Relaxed surfaces of Pt2Te3 (R-3c)

Miller indices refer to the conventional cell with roughly a = 6.9 Å, c = 17.9 Å. A slab's termination, or an adsorbate's site, needn't be the most stable one. Unless it was free, the lattice is the bulk crystal's, which may come from another functional.

A (01-12) slab (8 Pt and 12 Te atoms), relaxed in RPBE:
20
Lattice="7.0114 0 0 0 7.3513 0 0 0 22.3467" pbc="T T F"
Te 2.477 1.161 7.122
Te 1.029 4.836 7.122
Pt 0.125 2.304 7.792
Pt 3.38 5.98 7.792
Te 5.589 0.129 8.525
Te 4.928 3.805 8.525
Pt 3.529 1.695 9.617
Pt 6.988 5.37 9.617
Te 1.132 2.923 10.269
Te 2.374 6.599 10.269
Te 4.638 1.416 12.078
Te 5.879 5.092 12.078
Pt 0.023 2.645 12.73
Pt 3.483 6.321 12.73
Te 1.422 0.535 13.822
Te 2.083 4.21 13.822
Pt 3.631 2.035 14.555
Pt 6.886 5.711 14.555
Te 5.983 3.179 15.225
Te 4.535 6.855 15.225

A (01-12) slab with H added as an adsorbate (1 H, 8 Pt and 12 Te atoms), relaxed in RPBE with the first 10 atoms held:
21
Lattice="7.0114 0 0 0 7.3513 0 0 0 22.3467" pbc="T T F"
Te 2.477 1.161 5.872
Te 1.029 4.836 5.872
Pt 0.125 2.304 6.542
Pt 3.38 5.98 6.542
Te 5.589 0.129 7.275
Te 4.928 3.805 7.275
Pt 3.529 1.695 8.367
Pt 6.988 5.37 8.367
Te 1.132 2.923 9.019
Te 2.374 6.599 9.019
Te 5.875 5.108 10.824
Te 4.598 1.449 10.876
Pt 7.011 2.664 11.474
Pt 3.472 6.322 11.491
Te 1.382 0.515 12.532
Te 2.026 4.233 12.543
Pt 6.872 5.719 13.331
Pt 3.548 2.059 13.389
Te 5.983 3.194 13.973
Te 4.516 6.827 13.99
H 3.112 2.229 14.897

A (01-12) slab with O2H added as an adsorbate (1 H, 2 O, 8 Pt and 12 Te atoms), relaxed in RPBE with the first 10 atoms held:
23
Lattice="7.0114 0 0 0 7.3513 0 0 0 22.3467" pbc="T T F"
Te 2.477 1.161 5.872
Te 1.029 4.836 5.872
Pt 0.125 2.304 6.542
Pt 3.38 5.98 6.542
Te 5.589 0.129 7.275
Te 4.928 3.805 7.275
Pt 3.529 1.695 8.367
Pt 6.988 5.37 8.367
Te 1.132 2.923 9.019
Te 2.374 6.599 9.019
Te 5.863 5.075 10.807
Te 4.583 1.436 10.928
Pt 7.003 2.627 11.451
Pt 3.476 6.293 11.467
Te 1.372 0.479 12.51
Te 2.03 4.204 12.508
Pt 6.87 5.674 13.295
Pt 3.552 2.015 13.377
Te 6.001 3.153 13.944
Te 4.519 6.768 13.969
O 2.841 2.078 15.332
O 3.601 2.925 16.221
H 3.085 3.758 16.194

A (01-12) slab with O2H added as an adsorbate (1 H, 2 O, 8 Pt and 12 Te atoms), relaxed in RPBE with the first 10 atoms held:
23
Lattice="7.0114 0 0 0 7.3513 0 0 0 22.3467" pbc="T T F"
Te 2.477 1.161 5.872
Te 1.029 4.836 5.872
Pt 0.125 2.304 6.542
Pt 3.38 5.98 6.542
Te 5.589 0.129 7.275
Te 4.928 3.805 7.275
Pt 3.529 1.695 8.367
Pt 6.988 5.37 8.367
Te 1.132 2.923 9.019
Te 2.374 6.599 9.019
Te 4.635 1.424 10.87
Te 5.841 5.056 10.862
Pt 0.019 2.6 11.446
Pt 3.433 6.333 11.504
Te 1.369 0.554 12.626
Te 1.988 4.196 12.592
Pt 3.601 2.072 13.329
Pt 6.789 5.706 13.342
Te 4.47 6.891 13.992
Te 5.812 3.306 14.281
O 5.282 3.652 16.307
O 3.927 4.157 16.509
H 3.467 3.339 16.784
